Relaxed structures: Fm-3m Cu(111) on Cc Ga2Se3(010)

15 cells of Cu(111) on 2 of Ga2Se3(010), with [1-32] along [001]; the film is strained by +2.1% and −0.3% in the plane and −0.4% along its normal. The learned potential PET-MAD placed the film on the substrate, for up to three pairs of terminations. DFT then relaxed up to 6 Å on each side of the interface, with the rest of the substrate held and the rest of the film rigid, and the same atoms of each slab alone.

The interface (Cu90Ga32Se48), relaxed in r2SCAN+rVV10:
170
Lattice="6.6577 0 0 2.3739 12.6542 0 0 0 48" pbc="T T F"
Se 2.2 5.337 7.128
Se 6.716 11.664 7.128
Se 6.774 2.292 7.28
Se 4.632 8.619 7.28
Ga 6.29 0.073 7.735
Ga 4.148 6.401 7.735
Se 3.291 2.235 9.113
Se 7.807 8.562 9.113
Ga 5.602 2.98 9.216
Ga 1.281 6.078 9.196
Ga 3.46 9.307 9.216
Ga 5.796 12.405 9.196
Se 5.573 5.409 9.401
Se 3.431 11.736 9.401
Ga 2.27 3.164 11.139
Ga 6.786 9.491 11.139
Se 6.7 2.112 11.23
Se 2.345 5.493 11.212
Se 4.558 8.439 11.23
Se 6.861 11.82 11.212
Se 3.365 2.11 13.073
Ga 5.58 3.166 13.137
Se 5.708 5.497 13.093
Se 7.881 8.437 13.073
Ga 3.438 9.492 13.137
Se 3.566 11.824 13.093
Se 2.21 5.426 14.955
Ga 4.553 6.135 15.03
Se 6.726 11.754 14.955
Ga 2.412 12.462 15.03
Ga 2.296 2.971 15.102
Ga 6.811 9.298 15.102
Se 6.61 2.263 15.177
Se 4.468 8.59 15.177
Ga 3.322 0.002 16.995
Se 3.45 2.333 17.039
Ga 7.838 6.329 16.995
Se 7.966 8.66 17.039
Se 5.623 5.274 17.059
Se 3.481 11.601 17.059
Se 6.779 2.333 18.926
Se 2.294 5.274 18.906
Se 4.637 8.66 18.926
Se 6.81 11.601 18.906
Ga 6.651 0.002 18.97
Ga 4.509 6.329 18.97
Se 3.281 2.263 20.788
Se 7.797 8.59 20.788
Ga 5.624 2.971 20.863
Ga 1.224 6.135 20.935
Ga 3.482 9.298 20.863
Ga 5.74 12.462 20.935
Se 5.539 5.426 21.01
Se 3.397 11.754 21.01
Ga 2.251 3.166 22.828
Ga 6.767 9.492 22.828
Se 6.694 2.11 22.892
Se 2.379 5.497 22.872
Se 4.552 8.437 22.892
Se 6.895 11.824 22.872
Se 3.38 2.107 24.717
Se 5.727 5.511 24.696
Se 3.592 11.81 24.702
Ga 5.59 3.19 24.794
Se 7.85 8.456 24.766
Ga 3.424 9.489 24.807
Se 2.225 5.499 26.524
Ga 2.256 3.067 26.649
Se 6.725 11.828 26.566
Ga 2.439 12.45 26.636
Ga 4.598 6.115 26.661
Ga 6.72 9.399 26.734
Se 6.619 2.268 26.831
Se 4.419 8.589 26.869
Se 3.518 2.376 28.561
Se 5.683 5.251 28.662
Se 7.827 8.556 28.694
Se 3.529 11.78 28.71
Ga 1.472 5.943 28.808
Ga 6.006 12.526 28.808
Cu 2.544 2.946 30.711
Cu 4.944 3.797 30.722
Cu 2.987 5.508 30.75
Cu 5.932 8.856 30.721
Cu 8.747 12.254 30.686
Cu 2.064 0.44 30.816
Cu 4.503 1.233 30.82
Cu 6.838 2.125 30.821
Cu 7.345 4.619 30.829
Cu 5.353 6.354 30.779
Cu 3.532 8.028 30.815
Cu 8.296 9.719 30.785
Cu 4.04 10.486 30.787
Cu 7.802 7.16 30.914
Cu 6.408 11.391 30.857
Cu 0.63 0.709 32.814
Cu 3.004 1.559 32.811
Cu 5.378 2.425 32.795
Cu 1.133 3.244 32.808
Cu 3.487 4.093 32.765
Cu 5.854 4.937 32.801
Cu 3.945 6.611 32.81
Cu 6.321 7.455 32.824
Cu 4.464 9.164 32.786
Cu 6.827 9.991 32.818
Cu 2.529 10.85 32.782
Cu 4.909 11.688 32.838
Cu 7.322 12.531 32.84
Cu 1.575 5.771 32.878
Cu 2.068 8.329 32.852
Cu 3.925 2.711 34.848
Cu 6.304 3.552 34.844
Cu 3.457 0.177 34.859
Cu 5.833 1.038 34.857
Cu 1.546 1.866 34.858
Cu 2.03 4.384 34.866
Cu 4.395 5.236 34.852
Cu 6.764 6.076 34.875
Cu 2.5 6.929 34.871
Cu 4.865 7.775 34.85
Cu 7.244 8.612 34.865
Cu 2.982 9.467 34.851
Cu 5.353 10.298 34.858
Cu 7.73 11.141 34.868
Cu 3.439 11.987 34.861
Cu 1.994 0.476 36.901
Cu 4.371 1.32 36.901
Cu 6.749 2.163 36.901
Cu 2.469 3.007 36.901
Cu 4.846 3.85 36.901
Cu 7.224 4.694 36.901
Cu 2.943 5.538 36.901
Cu 5.321 6.381 36.901
Cu 7.698 7.225 36.901
Cu 3.418 8.069 36.901
Cu 5.796 8.912 36.901
Cu 8.173 9.756 36.901
Cu 3.893 10.599 36.901
Cu 6.271 11.443 36.901
Cu 8.648 12.287 36.901
Cu 0.548 0.763 38.923
Cu 2.926 1.606 38.923
Cu 5.303 2.45 38.923
Cu 1.023 3.294 38.923
Cu 3.401 4.137 38.923
Cu 5.778 4.981 38.923
Cu 1.498 5.824 38.923
Cu 3.876 6.668 38.923
Cu 6.253 7.512 38.923
Cu 1.973 8.355 38.923
Cu 4.35 9.199 38.923
Cu 6.728 10.043 38.923
Cu 2.448 10.886 38.923
Cu 4.825 11.73 38.923
Cu 7.203 12.573 38.923
Cu 3.388 0.212 40.936
Cu 5.766 1.056 40.936
Cu 1.485 1.899 40.936
Cu 3.863 2.743 40.936
Cu 6.24 3.587 40.936
Cu 1.96 4.43 40.936
Cu 4.337 5.274 40.936
Cu 6.715 6.118 40.936
Cu 2.435 6.961 40.936
Cu 4.812 7.805 40.936
Cu 7.19 8.648 40.936
Cu 2.91 9.492 40.936
Cu 5.287 10.336 40.936
Cu 7.665 11.179 40.936
Cu 3.384 12.023 40.936

The strained slab of Fm-3m Cu(111) alone (Cu90), relaxed in r2SCAN+rVV10:
90
Lattice="6.6577 0 0 2.3739 12.6542 0 0 0 24" pbc="T T F"
Cu 2.084 0.422 6.924
Cu 4.462 1.265 6.924
Cu 6.839 2.109 6.923
Cu 2.559 2.952 6.924
Cu 4.936 3.796 6.923
Cu 7.314 4.64 6.924
Cu 3.034 5.484 6.924
Cu 5.411 6.327 6.924
Cu 7.789 7.171 6.924
Cu 3.508 8.015 6.924
Cu 5.886 8.858 6.924
Cu 8.264 9.702 6.924
Cu 3.983 10.546 6.924
Cu 6.361 11.389 6.924
Cu 8.738 12.233 6.924
Cu 0.632 0.721 8.939
Cu 3.009 1.564 8.94
Cu 5.387 2.409 8.939
Cu 1.107 3.252 8.94
Cu 3.484 4.095 8.939
Cu 5.861 4.939 8.939
Cu 1.581 5.782 8.94
Cu 3.958 6.626 8.939
Cu 6.336 7.47 8.94
Cu 2.056 8.314 8.94
Cu 4.434 9.157 8.94
Cu 6.811 10 8.94
Cu 2.531 10.845 8.939
Cu 4.909 11.688 8.94
Cu 7.286 12.531 8.94
Cu 3.449 0.176 10.974
Cu 5.827 1.021 10.974
Cu 1.547 1.864 10.974
Cu 3.924 2.708 10.974
Cu 6.302 3.551 10.974
Cu 2.022 4.395 10.974
Cu 4.399 5.239 10.974
Cu 6.776 6.082 10.974
Cu 2.496 6.926 10.974
Cu 4.873 7.769 10.974
Cu 7.251 8.613 10.974
Cu 2.971 9.457 10.974
Cu 5.348 10.3 10.974
Cu 7.726 11.143 10.974
Cu 3.445 11.987 10.974
Cu 2 0.473 13.011
Cu 4.378 1.317 13.011
Cu 6.755 2.161 13.011
Cu 2.475 3.004 13.011
Cu 4.852 3.848 13.011
Cu 7.23 4.692 13.011
Cu 2.949 5.535 13.011
Cu 5.327 6.379 13.011
Cu 7.705 7.222 13.011
Cu 3.424 8.066 13.011
Cu 5.802 8.91 13.011
Cu 8.179 9.753 13.011
Cu 3.899 10.597 13.011
Cu 6.277 11.441 13.011
Cu 8.654 12.284 13.011
Cu 0.555 0.76 15.032
Cu 2.932 1.604 15.032
Cu 5.31 2.447 15.032
Cu 1.029 3.291 15.032
Cu 3.407 4.135 15.032
Cu 5.784 4.978 15.032
Cu 1.504 5.822 15.032
Cu 3.882 6.666 15.032
Cu 6.259 7.509 15.032
Cu 1.979 8.353 15.032
Cu 4.356 9.196 15.032
Cu 6.734 10.04 15.032
Cu 2.454 10.883 15.032
Cu 4.831 11.727 15.032
Cu 7.209 12.571 15.032
Cu 3.394 0.21 17.046
Cu 5.772 1.053 17.046
Cu 1.491 1.897 17.046
Cu 3.869 2.74 17.046
Cu 6.246 3.584 17.046
Cu 1.966 4.428 17.046
Cu 4.344 5.271 17.046
Cu 6.721 6.115 17.046
Cu 2.441 6.959 17.046
Cu 4.818 7.802 17.046
Cu 7.196 8.646 17.046
Cu 2.916 9.489 17.046
Cu 5.293 10.333 17.046
Cu 7.671 11.177 17.046
Cu 3.39 12.02 17.046
